Relaxed crystal structures

Tb8CrTe13Cl (Cmc21), relaxed in r2SCAN:
{"group": "Cmc2_1", "cell": {"a": 4.193, "b": 26.588, "c": 23.818}, "sites": [["Tb", "4a", 0, 0.0188, 0], ["Tb", "4a", 0, 0.0517, 0.3338], ["Tb", "4a", 0, 0.1078, 0.1625], ["Tb", "4a", 0, 0.1473, 0.4955], ["Tb", "4a", 0, 0.2755, 0.1827], ["Tb", "4a", 0, 0.3063, 0.5094], ["Tb", "4a", 0, 0.3685, 0.3426], ["Tb", "4a", 0, 0.4411, 0.1746], ["Cr", "4a", 0, 0.2915, 0.837], ["Te", "4a", 0, 0.0621, 0.7772], ["Te", "4a", 0, 0.1312, 0.9407], ["Te", "4a", 0, 0.1432, 0.6367], ["Te", "4a", 0, 0.1739, 0.2724], ["Te", "4a", 0, 0.2025, 0.7804], ["Te", "4a", 0, 0.2424, 0.4022], ["Te", "4a", 0, 0.275, 0.0429], ["Te", "4a", 0, 0.3039, 0.6418], ["Te", "4a", 0, 0.3779, 0.8969], ["Te", "4a", 0, 0.4136, 0.5629], ["Te", "4a", 0, 0.4349, 0.0374], ["Te", "4a", 0, 0.4494, 0.7364], ["Te", "4a", 0, 0.4813, 0.3993], ["Cl", "4a", 0, -0.0004, 0.132]]}

TbZr2Te4 (C2/m), relaxed in r2SCAN:
{"group": "I2/m", "cell": {"a": 7.211, "b": 4.053, "c": 14.331, "beta": 91.57}, "sites": [["Tb", "2a", 0, 0, 0], ["Zr", "4i", -0.0515, 0, 0.2524], ["Te", "4i", 0.3361, 0, 0.357], ["Te", "4i", 0.3502, 0, 0.8872]]}

Mg3Mn2Te5 (Imm2), relaxed in r2SCAN:
{"group": "Imm2", "cell": {"a": 4.545, "b": 22.654, "c": 6.392}, "sites": [["Mg", "2a", 0, 0, 0], ["Mg", "4d", 0, 0.3979, -0.0011], ["Mn", "4d", 0, 0.2015, -0.0028], ["Te", "2b", 0, 0.5, 0.753], ["Te", "4d", 0, 0.2979, 0.7403], ["Te", "4d", 0, 0.1021, 0.753]]}

La2ThTe5 (Pnma), relaxed in r2SCAN:
{"group": "Pnma", "cell": {"a": 13.703, "b": 9.252, "c": 8.592}, "sites": [["La", "8d", 0.1794, 0.9974, 0.0217], ["Th", "4c", 0.0069, 0.25, 0.5788], ["Te", "8d", 0.4013, 0.0442, 0.1646], ["Te", "4c", 0.1827, 0.25, 0.3287], ["Te", "4c", 0.5017, 0.25, 0.5421], ["Te", "4c", 0.2847, 0.25, 0.8033]]}

La16OTe31 (Cm), relaxed in r2SCAN:
{"group": "Cm", "cell": {"a": 18.428, "b": 18.455, "c": 9.204, "beta": 91.21}, "sites": [["La", "2a", 0, 0, 0], ["La", "2a", 0.246, 0, 0.007], ["La", "2a", 0.4934, 0, 0.8851], ["La", "2a", 0.75, 0, 0.9929], ["La", "4b", 0.0131, 0.251, 0.0067], ["La", "4b", 0.1313, 0.1248, 0.5443], ["La", "4b", 0.1408, 0.366, 0.538], ["La", "4b", 0.2631, 0.2506, 0.0014], ["La", "4b", 0.3828, 0.3726, 0.55], ["La", "4b", 0.3881, 0.1091, 0.5662], ["O", "2a", 0.4496, 0, 0.6586], ["Te", "2a", 0.0045, 0, 0.6405], ["Te", "2a", 0.1149, 0, 0.2748], ["Te", "2a", 0.2503, 0, 0.6475], ["Te", "2a", 0.3684, 0, 0.2737], ["Te", "2a", 0.6116, 0, 0.2855], ["Te", "2a", 0.7564, 0, 0.6369], ["Te", "2a", 0.8659, 0, 0.2718], ["Te", "4b", 0.0009, 0.1274, 0.2773], ["Te", "4b", 0.0071, 0.3795, 0.2893], ["Te", "4b", 0.0099, 0.252, 0.6453], ["Te", "4b", 0.1279, 0.3789, 0.8962], ["Te", "4b", 0.1305, 0.126, 0.9082], ["Te", "4b", 0.1488, 0.2483, 0.2681], ["Te", "4b", 0.2585, 0.3784, 0.2685], ["Te", "4b", 0.2615, 0.2461, 0.6403], ["Te", "4b", 0.2634, 0.1217, 0.2802], ["Te", "4b", 0.38, 0.1271, 0.9172], ["Te", "4b", 0.3816, 0.3742, 0.9073], ["Te", "4b", 0.3984, 0.2482, 0.2791]]}

La18OTe35 (Pm), relaxed in r2SCAN:
{"group": "Pm", "cell": {"a": 13.818, "b": 13.673, "c": 9.237, "beta": 90.93}, "sites": [["La", "1a", 0.985, 0, 0.885], ["La", "1a", 0.3302, 0, 1.0037], ["La", "1a", 0.6624, 0, 0.0103], ["La", "2c", 0.0053, 0.3323, 0.0087], ["La", "2c", 0.34, 0.3343, 0.0038], ["La", "2c", 0.6714, 0.3355, 0.0062], ["La", "2c", 0.8429, 0.1472, 0.5672], ["La", "2c", 0.179, 0.1758, 0.5421], ["La", "2c", 0.5038, 0.1683, 0.5495], ["La", "1b", 0.1755, 0.5, 0.5484], ["La", "1b", 0.5146, 0.5, 0.552], ["La", "1b", 0.8425, 0.5, 0.5541], ["O", "1a", 0.9278, 0, 0.6601], ["Te", "1a", 0.3355, 0, 0.6424], ["Te", "1a", 0.6617, 0, 0.6503], ["Te", "2c", 0.0074, 0.331, 0.6472], ["Te", "2c", 0.3412, 0.3356, 0.6429], ["Te", "2c", 0.675, 0.331, 0.6462], ["Te", "2c", 0.1639, 0.162, 0.9003], ["Te", "2c", 0.5011, 0.1672, 0.9115], ["Te", "2c", 0.8315, 0.1701, 0.9191], ["Te", "1b", 0.1726, 0.5, 0.9102], ["Te", "1b", 0.5056, 0.5, 0.91], ["Te", "1b", 0.8406, 0.5, 0.9139], ["Te", "1a", 0.1526, 0, 0.2852], ["Te", "1a", 0.4967, 0, 0.2779], ["Te", "1a", 0.831, 0, 0.278], ["Te", "2c", -0.001, 0.1592, 0.2868], ["Te", "2c", 0.3326, 0.1671, 0.2728], ["Te", "2c", 0.6703, 0.1667, 0.2822], ["Te", "2c", 0.176, 0.3335, 0.2723], ["Te", "2c", 0.5117, 0.3355, 0.2772], ["Te", "2c", 0.8436, 0.3277, 0.2849], ["Te", "1b", 1.01, 0.5, 0.279], ["Te", "1b", 0.3524, 0.5, 0.277], ["Te", "1b", 0.6821, 0.5, 0.2786]]}

La24OTe45I (Cm), relaxed in r2SCAN:
{"group": "Cm", "cell": {"a": 27.618, "b": 18.33, "c": 9.226, "beta": 90.63}, "sites": [["La", "2a", 0.992, 0, 0.885], ["La", "2a", 0.1667, 0, 0.0095], ["La", "2a", 0.3313, 0, -0.0008], ["La", "2a", 0.4987, 0, -0.0002], ["La", "2a", 0.6652, 0, 0.0027], ["La", "2a", 0.8302, 0, -0.0015], ["La", "4b", 0.004, 0.2504, 0.0035], ["La", "4b", 0.1716, 0.2511, 0.0125], ["La", "4b", 0.3391, 0.2479, 0.0043], ["La", "4b", 0.926, 0.109, 0.5587], ["La", "4b", 0.0905, 0.1406, 0.5586], ["La", "4b", 0.2561, 0.13, 0.5424], ["La", "4b", 0.4187, 0.1289, 0.5426], ["La", "4b", 0.5858, 0.1229, 0.5425], ["La", "4b", 0.7536, 0.1243, 0.5491], ["O", "2a", 0.9642, 0, 0.6601], ["I", "2a", 0.1663, 0, 0.64], ["Te", "2a", 0.334, 0, 0.6389], ["Te", "2a", 0.501, 0, 0.6387], ["Te", "2a", 0.6686, 0, 0.6426], ["Te", "2a", 0.8331, 0, 0.6443], ["Te", "4b", 0.0039, 0.2486, 0.6437], ["Te", "4b", 0.1724, 0.2537, 0.6458], ["Te", "4b", 0.3375, 0.2521, 0.6422], ["Te", "4b", 0.0831, 0.1188, 0.9086], ["Te", "4b", 0.2499, 0.1236, 0.9057], ["Te", "4b", 0.4186, 0.1248, 0.905], ["Te", "4b", 0.5852, 0.1261, 0.9074], ["Te", "4b", 0.752, 0.1262, 0.9104], ["Te", "4b", 0.9177, 0.1283, 0.9144], ["Te", "2a", 0.2408, 0, 0.2812], ["Te", "2a", 0.4098, 0, 0.2722], ["Te", "2a", 0.5769, 0, 0.2721], ["Te", "2a", 0.7481, 0, 0.2748], ["Te", "2a", 0.9085, 0, 0.2698], ["Te", "4b", 0.0173, 0.0781, 0.3191], ["Te", "4b", 0.1623, 0.119, 0.278], ["Te", "4b", 0.3356, 0.1243, 0.2729], ["Te", "4b", 0.5001, 0.1289, 0.276], ["Te", "4b", 0.6705, 0.122, 0.2765], ["Te", "4b", 0.8371, 0.1217, 0.278], ["Te", "4b", 0.0875, 0.2417, 0.2722], ["Te", "4b", 0.2615, 0.2499, 0.273], ["Te", "4b", 0.4313, 0.2613, 0.2779]]}

La12Ce4OTe31 (Cm), relaxed in r2SCAN:
{"group": "Cm", "cell": {"a": 18.406, "b": 18.431, "c": 9.181, "beta": 91.18}, "sites": [["La", "2a", 0, 0, 0], ["La", "2a", 0.2461, 0, 0.0073], ["La", "2a", 0.4934, 0, 0.8862], ["La", "2a", 0.7501, 0, 0.9916], ["La", "4b", 0.0127, 0.2511, 0.0055], ["La", "4b", 0.1314, 0.1249, 0.544], ["Ce", "4b", 0.1408, 0.3653, 0.539], ["La", "4b", 0.2629, 0.251, 0.0006], ["La", "4b", 0.3823, 0.3727, 0.5476], ["Ce", "4b", 0.3887, 0.1072, 0.5668], ["O", "2a", 0.4482, 0, 0.657], ["Te", "2a", 0.0045, 0, 0.6394], ["Te", "2a", 0.1161, 0, 0.274], ["Te", "2a", 0.2513, 0, 0.6465], ["Te", "2a", 0.3691, 0, 0.274], ["Te", "2a", 0.6112, 0, 0.2874], ["Te", "2a", 0.7552, 0, 0.6347], ["Te", "2a", 0.8657, 0, 0.2708], ["Te", "4b", 0.0017, 0.1277, 0.2755], ["Te", "4b", 0.0076, 0.3798, 0.2911], ["Te", "4b", 0.01, 0.2528, 0.6434], ["Te", "4b", 0.1274, 0.3792, 0.8945], ["Te", "4b", 0.1307, 0.1262, 0.9078], ["Te", "4b", 0.1483, 0.2488, 0.2683], ["Te", "4b", 0.2563, 0.3782, 0.2681], ["Te", "4b", 0.2612, 0.2464, 0.6393], ["Te", "4b", 0.2639, 0.1224, 0.2804], ["Te", "4b", 0.3798, 0.1272, 0.915], ["Te", "4b", 0.3814, 0.3743, 0.9058], ["Te", "4b", 0.3977, 0.2487, 0.2778]]}

SrLa22ThOTe47 (P1), relaxed in r2SCAN:
{"group": "P1", "cell": {"a": 16.615, "b": 16.604, "c": 9.223, "alpha": 90.66, "beta": 90.49, "gamma": 67.63}, "sites": [["La", "1a", 0.992, 0.992, 0.886], ["La", "1a", 0.1635, 0.1652, 1.0045], ["La", "1a", 0.3311, 0.3328, 0.0067], ["La", "1a", 0.498, 0.4983, 0.0083], ["La", "1a", 0.6628, 0.6649, 0.0059], ["La", "1a", 0.8297, 0.8296, 0.0137], ["La", "1a", 0.7554, 0.2561, 0.0125], ["La", "1a", 0.2541, 0.7568, 0.0116], ["La", "1a", 0.9219, 0.4274, 0.0102], ["La", "1a", 0.4233, 0.9229, 0.0068], ["La", "1a", 0.0904, 0.5879, 0.0081], ["La", "1a", 0.5865, 0.0901, 0.0092], ["La", "1a", 0.8156, 0.033, 0.5723], ["La", "1a", 0.0283, 0.808, 0.5703], ["Th", "1a", 0.9588, 0.2294, 0.5399], ["La", "1a", 0.2187, 0.955, 0.5481], ["La", "1a", 0.1296, 0.3865, 0.553], ["La", "1a", 0.3741, 0.127, 0.5542], ["La", "1a", 0.294, 0.55, 0.5575], ["La", "1a", 0.5422, 0.2906, 0.5555], ["La", "1a", 0.462, 0.7134, 0.5562], ["La", "1a", 0.7049, 0.4633, 0.554], ["La", "1a", 0.6283, 0.8817, 0.5569], ["Sr", "1a", 0.8751, 0.6278, 0.5647], ["O", "1a", 0.9631, 0.9644, 0.6621], ["Te", "1a", 0.1624, 0.1712, 0.6436], ["Te", "1a", 0.3347, 0.3353, 0.6478], ["Te", "1a", 0.5009, 0.5015, 0.6491], ["Te", "1a", 0.6627, 0.6701, 0.6495], ["Te", "1a", 0.8287, 0.8363, 0.657], ["Te", "1a", 0.7605, 0.2531, 0.6493], ["Te", "1a", 0.2517, 0.7566, 0.6524], ["Te", "1a", 0.9206, 0.4185, 0.6476], ["Te", "1a", 0.4193, 0.9213, 0.6468], ["Te", "1a", 0.0898, 0.5898, 0.6498], ["Te", "1a", 0.5857, 0.0873, 0.6498], ["Te", "1a", 0.9617, 0.204, 0.8968], ["Te", "1a", 0.2012, 0.9628, 0.9053], ["Te", "1a", 0.1269, 0.3779, 0.9125], ["Te", "1a", 0.3727, 0.1278, 0.9127], ["Te", "1a", 0.2946, 0.546, 0.9167], ["Te", "1a", 0.5441, 0.2932, 0.9146], ["Te", "1a", 0.4579, 0.713, 0.9156], ["Te", "1a", 0.7102, 0.4593, 0.9145], ["Te", "1a", 0.6253, 0.8796, 0.9162], ["Te", "1a", 0.8752, 0.6266, 0.9222], ["Te", "1a", 0.789, 0.0485, 0.9241], ["Te", "1a", 0.0434, 0.7901, 0.9227], ["Te", "1a", 0.0703, 0.0785, 0.3017], ["Te", "1a", 0.2423, 0.2448, 0.2788], ["Te", "1a", 0.4082, 0.412, 0.2813], ["Te", "1a", 0.5731, 0.579, 0.2802], ["Te", "1a", 0.7404, 0.7443, 0.2802], ["Te", "1a", 0.9089, 0.9115, 0.2798], ["Te", "1a", 0.8858, 0.13, 0.3037], ["Te", "1a", 0.1181, 0.8742, 0.2964], ["Te", "1a", 0.0513, 0.3001, 0.2783], ["Te", "1a", 0.287, 0.039, 0.2772], ["Te", "1a", 0.2174, 0.4667, 0.2812], ["Te", "1a", 0.454, 0.2042, 0.2824], ["Te", "1a", 0.3812, 0.633, 0.2844], ["Te", "1a", 0.6221, 0.3693, 0.285], ["Te", "1a", 0.5508, 0.7996, 0.2812], ["Te", "1a", 0.7874, 0.5438, 0.2819], ["Te", "1a", 0.7201, 0.9642, 0.2882], ["Te", "1a", 0.9561, 0.7078, 0.284], ["Te", "1a", 0.8409, 0.35, 0.2775], ["Te", "1a", 0.3418, 0.8469, 0.2745], ["Te", "1a", 0.0107, 0.5172, 0.2783], ["Te", "1a", 0.509, 0.0131, 0.2801], ["Te", "1a", 0.1761, 0.6841, 0.288], ["Te", "1a", 0.6768, 0.1789, 0.2858]]}

BaLa22ThOTe47 (P1), relaxed in r2SCAN:
{"group": "P1", "cell": {"a": 16.647, "b": 16.629, "c": 9.234, "alpha": 90.67, "beta": 90.5, "gamma": 67.58}, "sites": [["La", "1a", 0.992, 0.992, 0.886], ["La", "1a", 0.1637, 0.165, 0.0042], ["La", "1a", 0.3314, 0.3326, 0.0065], ["La", "1a", 0.4983, 0.498, 0.0086], ["La", "1a", 0.6619, 0.6643, 0.0063], ["La", "1a", 0.8287, 0.8302, 0.0146], ["La", "1a", 0.7558, 0.2561, 0.0121], ["La", "1a", 0.2545, 0.757, 0.0116], ["La", "1a", 0.923, 0.4274, 0.0117], ["La", "1a", 0.4234, 0.9233, 0.0064], ["La", "1a", 0.092, 0.5882, 0.0074], ["La", "1a", 0.5867, 0.0906, 0.0092], ["La", "1a", 0.815, 0.0346, 0.5724], ["La", "1a", 0.0283, 0.8097, 0.5706], ["Th", "1a", 0.9599, 0.2272, 0.5407], ["La", "1a", 0.2194, 0.9549, 0.5483], ["La", "1a", 0.1305, 0.3857, 0.5527], ["La", "1a", 0.3745, 0.1273, 0.5541], ["La", "1a", 0.2951, 0.5494, 0.5575], ["La", "1a", 0.5427, 0.2906, 0.5553], ["La", "1a", 0.4607, 0.7133, 0.5566], ["La", "1a", 0.7049, 0.4627, 0.5541], ["La", "1a", 0.6273, 0.8824, 0.5566], ["Ba", "1a", 0.8753, 0.6279, 0.5651], ["O", "1a", 0.9633, 0.965, 0.6619], ["Te", "1a", 0.163, 0.1707, 0.6436], ["Te", "1a", 0.3352, 0.3351, 0.6477], ["Te", "1a", 0.5014, 0.501, 0.6494], ["Te", "1a", 0.6592, 0.6706, 0.6507], ["Te", "1a", 0.8272, 0.8408, 0.6589], ["Te", "1a", 0.7611, 0.253, 0.6493], ["Te", "1a", 0.2516, 0.7568, 0.6525], ["Te", "1a", 0.9221, 0.4145, 0.6499], ["Te", "1a", 0.4192, 0.9216, 0.6467], ["Te", "1a", 0.0937, 0.5891, 0.6504], ["Te", "1a", 0.5856, 0.0876, 0.6498], ["Te", "1a", 0.9623, 0.2027, 0.8973], ["Te", "1a", 0.2013, 0.9628, 0.9052], ["Te", "1a", 0.1276, 0.3777, 0.9122], ["Te", "1a", 0.3729, 0.1279, 0.9126], ["Te", "1a", 0.2957, 0.5456, 0.9169], ["Te", "1a", 0.5446, 0.2932, 0.9144], ["Te", "1a", 0.4572, 0.7131, 0.9161], ["Te", "1a", 0.7106, 0.4589, 0.9141], ["Te", "1a", 0.6247, 0.88, 0.9159], ["Te", "1a", 0.8749, 0.6269, 0.9315], ["Te", "1a", 0.789, 0.0493, 0.9245], ["Te", "1a", 0.0436, 0.7904, 0.9221], ["Te", "1a", 0.071, 0.0774, 0.3015], ["Te", "1a", 0.2418, 0.2445, 0.2787], ["Te", "1a", 0.4087, 0.4112, 0.2812], ["Te", "1a", 0.5726, 0.5784, 0.2806], ["Te", "1a", 0.7378, 0.7446, 0.2786], ["Te", "1a", 0.9085, 0.9117, 0.2797], ["Te", "1a", 0.8865, 0.1291, 0.303], ["Te", "1a", 0.1192, 0.8739, 0.2966], ["Te", "1a", 0.0511, 0.2992, 0.2788], ["Te", "1a", 0.2875, 0.0396, 0.2773], ["Te", "1a", 0.2181, 0.466, 0.281], ["Te", "1a", 0.4546, 0.2048, 0.2824], ["Te", "1a", 0.3806, 0.6326, 0.2844], ["Te", "1a", 0.6231, 0.3696, 0.2851], ["Te", "1a", 0.5491, 0.7995, 0.2813], ["Te", "1a", 0.7874, 0.5412, 0.2808], ["Te", "1a", 0.7197, 0.9647, 0.2886], ["Te", "1a", 0.9577, 0.7108, 0.2819], ["Te", "1a", 0.8421, 0.3484, 0.2775], ["Te", "1a", 0.3424, 0.8473, 0.2744], ["Te", "1a", 0.0133, 0.5178, 0.2765], ["Te", "1a", 0.5094, 0.0138, 0.2799], ["Te", "1a", 0.1774, 0.684, 0.2879], ["Te", "1a", 0.6777, 0.1795, 0.286]]}

La23ThOTe46 (P1), relaxed in r2SCAN:
{"group": "P1", "cell": {"a": 16.518, "b": 16.543, "c": 9.204, "alpha": 90.74, "beta": 90.63, "gamma": 67.27}, "sites": [["La", "1a", 0.992, 0.992, 0.886], ["La", "1a", 0.1635, 0.1645, 1.0005], ["La", "1a", 0.3306, 0.3346, 0.0072], ["La", "1a", 0.4994, 0.5017, 0.0084], ["La", "1a", 0.6657, 0.6699, 0.0029], ["La", "1a", 0.8292, 0.8347, 0.0089], ["La", "1a", 0.7495, 0.2493, 0.017], ["La", "1a", 0.2457, 0.7535, 0.0152], ["La", "1a", 0.9157, 0.4192, 0.0083], ["La", "1a", 0.4156, 0.9173, 0.0074], ["La", "1a", 0.0807, 0.5851, 0.0173], ["La", "1a", 0.5807, 0.0832, 0.014], ["La", "1a", 0.8124, 0.0325, 0.575], ["La", "1a", 0.0296, 0.8057, 0.5739], ["Th", "1a", 0.9539, 0.2245, 0.5315], ["La", "1a", 0.2117, 0.9506, 0.5396], ["La", "1a", 0.1278, 0.3827, 0.5485], ["La", "1a", 0.3695, 0.1218, 0.5498], ["La", "1a", 0.2912, 0.5507, 0.5551], ["La", "1a", 0.5386, 0.2863, 0.5535], ["La", "1a", 0.4631, 0.7133, 0.5519], ["La", "1a", 0.7026, 0.4583, 0.55], ["La", "1a", 0.6278, 0.8832, 0.5509], ["La", "1a", 0.8756, 0.6261, 0.5508], ["O", "1a", 0.9621, 0.9627, 0.6604], ["Te", "1a", 0.1579, 0.1687, 0.639], ["Te", "1a", 0.3322, 0.3344, 0.647], ["Te", "1a", 0.499, 0.5017, 0.6475], ["Te", "1a", 0.6683, 0.6686, 0.6446], ["Te", "1a", 0.8302, 0.8318, 0.654], ["Te", "1a", 0.756, 0.2483, 0.6486], ["Te", "1a", 0.2482, 0.7539, 0.6526], ["Te", "1a", 0.916, 0.4168, 0.6429], ["Te", "1a", 0.4152, 0.9181, 0.6453], ["Te", "1a", 0.0818, 0.5884, 0.6515], ["Te", "1a", 0.582, 0.0845, 0.6515], ["Te", "1a", 0.9575, 0.2031, 0.8931], ["Te", "1a", 0.1993, 0.9596, 0.9013], ["Te", "1a", 0.1231, 0.3762, 0.9114], ["Te", "1a", 0.3696, 0.1251, 0.9107], ["Te", "1a", 0.2899, 0.5456, 0.9169], ["Te", "1a", 0.5413, 0.2907, 0.9154], ["Te", "1a", 0.4581, 0.7108, 0.9126], ["Te", "1a", 0.7079, 0.4575, 0.9128], ["Te", "1a", 0.6238, 0.8776, 0.9131], ["Te", "1a", 0.8739, 0.6247, 0.9137], ["Te", "1a", 0.788, 0.0429, 0.9257], ["Te", "1a", 0.0376, 0.7894, 0.9256], ["Te", "1a", 0.0708, 0.0792, 0.2893], ["Te", "1a", 0.2448, 0.2481, 0.2768], ["Te", "1a", 0.4135, 0.4194, 0.2811], ["Te", "1a", 0.5882, 0.5873, 0.2773], ["Te", "1a", 0.7564, 0.7564, 0.283], ["Te", "1a", 0.8879, 0.1106, 0.2979], ["Te", "1a", 0.0932, 0.8793, 0.2921], ["Te", "1a", 0.049, 0.2932, 0.2748], ["Te", "1a", 0.2788, 0.0336, 0.2743], ["Te", "1a", 0.2154, 0.4701, 0.2823], ["Te", "1a", 0.4472, 0.2002, 0.2812], ["Te", "1a", 0.3822, 0.6359, 0.2809], ["Te", "1a", 0.6138, 0.3665, 0.2845], ["Te", "1a", 0.552, 0.8028, 0.2787], ["Te", "1a", 0.7836, 0.5454, 0.279], ["Te", "1a", 0.7378, 0.9626, 0.291], ["Te", "1a", 0.9455, 0.7283, 0.287], ["Te", "1a", 0.8321, 0.3372, 0.2764], ["Te", "1a", 0.3314, 0.8351, 0.2728], ["Te", "1a", -0.0028, 0.5049, 0.2814], ["Te", "1a", 0.5024, -0.0013, 0.2776], ["Te", "1a", 0.156, 0.6852, 0.29], ["Te", "1a", 0.6743, 0.1568, 0.2874]]}

La22YThOTe46 (P1), relaxed in r2SCAN:
{"group": "P1", "cell": {"a": 16.475, "b": 16.525, "c": 9.211, "alpha": 90.7, "beta": 90.56, "gamma": 67.35}, "sites": [["Y", "1a", 0.9902, 0.9898, 0.8623], ["La", "1a", 0.1608, 0.1621, -0.0011], ["La", "1a", 0.3285, 0.3319, 0.0073], ["La", "1a", 0.4978, 0.4985, 0.0093], ["La", "1a", 0.6647, 0.668, 0.004], ["La", "1a", 0.8301, 0.8356, 0.0092], ["La", "1a", 0.7516, 0.2495, 0.0156], ["La", "1a", 0.2466, 0.7553, 0.0147], ["La", "1a", 0.9171, 0.4227, 0.0102], ["La", "1a", 0.4184, 0.9182, 0.0069], ["La", "1a", 0.0807, 0.5893, 0.0183], ["La", "1a", 0.5841, 0.0833, 0.014], ["La", "1a", 0.8103, 0.0333, 0.5729], ["La", "1a", 0.0305, 0.8056, 0.5709], ["Th", "1a", 0.953, 0.2226, 0.5355], ["La", "1a", 0.2122, 0.9506, 0.5424], ["La", "1a", 0.1256, 0.381, 0.5487], ["La", "1a", 0.3694, 0.1229, 0.5493], ["La", "1a", 0.2903, 0.5489, 0.5552], ["La", "1a", 0.5383, 0.2874, 0.5523], ["La", "1a", 0.4624, 0.7131, 0.553], ["La", "1a", 0.7022, 0.4593, 0.5496], ["La", "1a", 0.6278, 0.8837, 0.5503], ["La", "1a", 0.8768, 0.6266, 0.5483], ["O", "1a", 0.9627, 0.9631, 0.6503], ["Te", "1a", 0.1578, 0.1683, 0.6392], ["Te", "1a", 0.3309, 0.3332, 0.6468], ["Te", "1a", 0.4983, 0.5007, 0.6481], ["Te", "1a", 0.6681, 0.6685, 0.6446], ["Te", "1a", 0.8303, 0.832, 0.6532], ["Te", "1a", 0.7545, 0.2499, 0.6486], ["Te", "1a", 0.2499, 0.7526, 0.6526], ["Te", "1a", 0.9157, 0.4158, 0.6446], ["Te", "1a", 0.4152, 0.9186, 0.6457], ["Te", "1a", 0.0819, 0.5891, 0.6528], ["Te", "1a", 0.5839, 0.0848, 0.6521], ["Te", "1a", 0.9585, 0.1927, 0.891], ["Te", "1a", 0.1895, 0.9607, 0.9001], ["Te", "1a", 0.122, 0.3764, 0.9114], ["Te", "1a", 0.3696, 0.1244, 0.9102], ["Te", "1a", 0.2891, 0.5451, 0.9174], ["Te", "1a", 0.5414, 0.2897, 0.915], ["Te", "1a", 0.4577, 0.7107, 0.9132], ["Te", "1a", 0.7081, 0.4575, 0.9134], ["Te", "1a", 0.6245, 0.8776, 0.9128], ["Te", "1a", 0.874, 0.626, 0.9131], ["Te", "1a", 0.7961, 0.0417, 0.9262], ["Te", "1a", 0.0373, 0.7973, 0.9255], ["Te", "1a", 0.0685, 0.0751, 0.2944], ["Te", "1a", 0.2383, 0.2443, 0.2758], ["Te", "1a", 0.4078, 0.416, 0.281], ["Te", "1a", 0.5804, 0.5852, 0.278], ["Te", "1a", 0.7534, 0.7552, 0.2817], ["Te", "1a", 0.8848, 0.1128, 0.3001], ["Te", "1a", 0.0999, 0.879, 0.2953], ["Te", "1a", 0.0446, 0.2902, 0.2736], ["Te", "1a", 0.2799, 0.0335, 0.2732], ["Te", "1a", 0.2124, 0.4655, 0.2821], ["Te", "1a", 0.4493, 0.1996, 0.28], ["Te", "1a", 0.3816, 0.6341, 0.2818], ["Te", "1a", 0.6176, 0.3646, 0.2837], ["Te", "1a", 0.553, 0.8015, 0.2787], ["Te", "1a", 0.7847, 0.5456, 0.2792], ["Te", "1a", 0.7379, 0.963, 0.2887], ["Te", "1a", 0.9454, 0.733, 0.286], ["Te", "1a", 0.8362, 0.339, 0.2753], ["Te", "1a", 0.3341, 0.8394, 0.2717], ["Te", "1a", 1.003, 0.5068, 0.2821], ["Te", "1a", 0.5029, 1.0032, 0.2774], ["Te", "1a", 0.1615, 0.6845, 0.2901], ["Te", "1a", 0.6758, 0.16, 0.287]]}
